Relaxed structures: Im-3m Cr(111) on R3m InSe(0001)

1 cell of Cr(111) on 1 of InSe(0001), with [1-10] along [1-210]; the film is strained by −3.6% and −3.6% in the plane and +4.0% along its normal. The learned potential PET-MAD placed the film on the substrate, for up to three pairs of terminations. DFT then relaxed up to 6 Å on each side of the interface, with the rest of the substrate held and the rest of the film rigid, and the same atoms of each slab alone.

The interface (14 Cr, 6 In and 6 Se atoms), relaxed in r2SCAN+rVV10:
26
Lattice="4.022 0 0 -2.011 3.4832 0 0 0 50.4" pbc="T T F"
Se 0.005 0.006 7.497
In 0.005 2.328 8.77
In 0 2.322 11.565
Se 0 0 12.836
Se 0 2.322 15.94
In 2.011 1.161 17.21
In 2.011 1.161 19.998
Se 0 2.322 21.268
Se 2.011 1.161 24.372
In -0.001 0.002 25.684
In -0.024 2.352 27.876
Se 3.899 0.108 29.963
Cr -0.136 2.442 31.345
Cr 3.884 0.122 32.404
Cr 1.873 1.283 33.171
Cr -0.138 2.444 34.064
Cr 3.884 0.122 34.937
Cr 1.873 1.284 35.787
Cr -0.138 2.445 36.665
Cr 3.884 0.123 37.508
Cr 1.873 1.284 38.394
Cr -0.138 2.445 39.279
Cr 3.884 0.123 40.165
Cr 1.873 1.284 41.051
Cr -0.138 2.445 41.937
Cr 3.884 0.123 42.822

The slab of R3m InSe(0001) alone (6 In and 6 Se atoms), relaxed in r2SCAN+rVV10:
12
Lattice="4.022 0 0 -2.011 3.4832 0 0 0 35.84" pbc="T T F"
Se 0.005 0.006 6.812
In 0.005 2.328 8.085
In 0 2.322 10.881
Se 0 0 12.151
Se 0 2.322 15.256
In 2.011 1.161 16.525
In 2.011 1.161 19.313
Se 0 2.322 20.584
Se 2.011 1.161 23.688
In 0 0 24.957
In 2.011 3.478 27.752
Se 2.011 1.156 29.028

The strained slab of Im-3m Cr(111) alone (14 Cr atoms), relaxed in r2SCAN+rVV10:
14
Lattice="4.022 0 0 -2.011 3.4832 0 0 0 25.6" pbc="T T F"
Cr -0.149 2.459 7.134
Cr 3.874 0.136 8.115
Cr 1.865 1.296 8.823
Cr -0.146 2.456 9.794
Cr 3.877 0.134 10.641
Cr 1.867 1.294 11.511
Cr -0.143 2.455 12.387
Cr 3.88 0.133 13.243
Cr 1.869 1.294 14.129
Cr -0.142 2.455 15.014
Cr 3.88 0.133 15.9
Cr 1.869 1.294 16.786
Cr -0.142 2.455 17.672
Cr 3.88 0.133 18.557
